Relaxed point defects in Ag5Au4 (I4/mmm)

Each is one defect in a periodic cell, named by the atoms that it adds and removes. Nearby atoms may have rearranged, and its site needn't be the most stable one. Unless it was free, the lattice is the bulk crystal's, which may come from another functional.

In in place of one Ag atom (Ag29Au24In), relaxed in r2SCAN:
54
Lattice="8.7307 0 -4.1016 0 -8.7307 -4.1016 -8.7307 8.7307 -4.1016" pbc="T T T"
Ag -1.452 -1.454 -10.246
Ag 1.448 -1.464 -10.248
Ag 1.426 1.426 -10.218
Ag -1.464 1.451 -10.249
Ag 5.824 -5.819 -8.207
Ag -2.905 -2.907 -8.194
Au 0.005 -2.899 -8.196
Ag 2.917 -2.91 -8.205
Au -5.857 -0.006 -8.202
Au -2.887 -0.003 -8.2
Ag -0.009 -0.009 -8.19
Au 2.887 -0.003 -8.202
Ag -2.886 2.925 -8.202
Au 0 2.891 -8.197
Ag 2.915 2.913 -8.19
Au 0.005 5.834 -8.206
Au 4.363 -7.25 -6.159
Ag -4.359 -4.359 -6.152
Au -1.468 -4.372 -6.15
Au 1.481 -4.364 -6.156
Au 7.269 -4.363 -6.161
Ag 4.389 -4.345 -6.165
Au -4.372 -1.468 -6.154
Ag -1.456 -1.456 -6.152
Ag 1.458 -1.46 -6.153
Au 4.371 -1.465 -6.159
Ag 1.449 1.449 -6.152
Ag -1.46 1.458 -6.152
Au 4.364 1.476 -6.155
Au 1.476 4.364 -6.15
Au -4.364 1.481 -6.148
Au -7.25 4.363 -6.146
Ag -4.345 4.389 -6.14
Au -1.465 4.371 -6.145
Au -4.363 7.269 -6.144
Au -0.006 -5.857 -4.103
In 2.898 -5.833 -4.102
Ag -2.907 -2.905 -4.111
Au -0.003 -2.887 -4.105
Ag 2.925 -2.886 -4.103
Ag 5.834 -2.897 -4.102
Au -2.899 0.005 -4.109
Ag -0.009 -0.009 -4.115
Au 2.891 0 -4.108
Au 5.834 0.005 -4.099
Ag 8.716 -0.015 -4.102
Ag -2.91 2.917 -4.1
Au -0.003 2.887 -4.103
Ag 2.913 2.915 -4.114
Ag -5.819 5.824 -4.098
Ag -1.454 -1.452 -2.059
Ag 1.451 -1.464 -2.056
Ag -1.464 1.448 -2.057
Ag 1.426 1.426 -2.087

In in place of one Au atom (Ag30Au23In), relaxed in r2SCAN:
54
Lattice="8.7307 0 -4.1016 0 -8.7307 -4.1016 -8.7307 8.7307 -4.1016" pbc="T T T"
Ag -1.449 1.453 -10.259
Ag 4.364 -4.369 -10.248
Ag 1.442 -1.463 -10.24
Ag 1.445 1.464 -10.243
Ag 2.911 -5.815 -8.205
Ag 5.823 -5.821 -8.208
Au -0.007 -2.892 -8.196
Ag 2.909 -2.913 -8.199
Ag 5.821 -2.913 -8.198
In -5.775 -0.004 -8.208
Au -2.855 0 -8.199
Ag 0.01 0.002 -8.2
Au 2.893 -0.002 -8.199
Ag -2.909 2.915 -8.205
Au -0.006 2.895 -8.196
Ag 2.908 2.905 -8.197
Au 0 5.839 -8.204
Au 4.369 -7.245 -6.158
Au -1.478 -4.367 -6.152
Au 1.47 -4.36 -6.156
Ag 4.367 -4.361 -6.159
Au 7.258 -4.37 -6.155
Ag 1.453 -1.455 -6.152
Au 4.366 -1.472 -6.152
Au -4.365 1.483 -6.152
Au 4.367 1.475 -6.151
Au -7.262 4.363 -6.154
Ag -4.367 4.365 -6.153
Au -1.482 4.369 -6.15
Au -4.364 7.245 -6.157
Ag -1.453 7.276 -6.156
Au -4.367 -1.488 -6.146
Ag -1.453 -1.453 -6.146
Ag -1.453 1.458 -6.144
Ag 1.452 1.455 -6.149
Au 1.47 4.365 -6.145
Au -0.004 -5.838 -4.104
Ag 2.905 -5.793 -4.107
Au -0.002 -2.898 -4.109
Ag 2.911 -2.907 -4.107
Ag 5.82 -2.913 -4.109
Au -2.894 0.003 -4.103
Ag -0.004 0 -4.101
Au 2.888 0.003 -4.108
Au 5.838 -0.001 -4.1
Ag -2.914 2.915 -4.095
Au -0.006 2.896 -4.104
Ag -5.826 5.792 -4.1
Ag -2.911 5.815 -4.099
Ag -1.456 -1.454 -2.054
Ag 1.442 -1.463 -2.066
Ag -1.456 1.451 -2.053
Ag 1.441 1.464 -2.066
Ag -0.001 0.001 -0.003
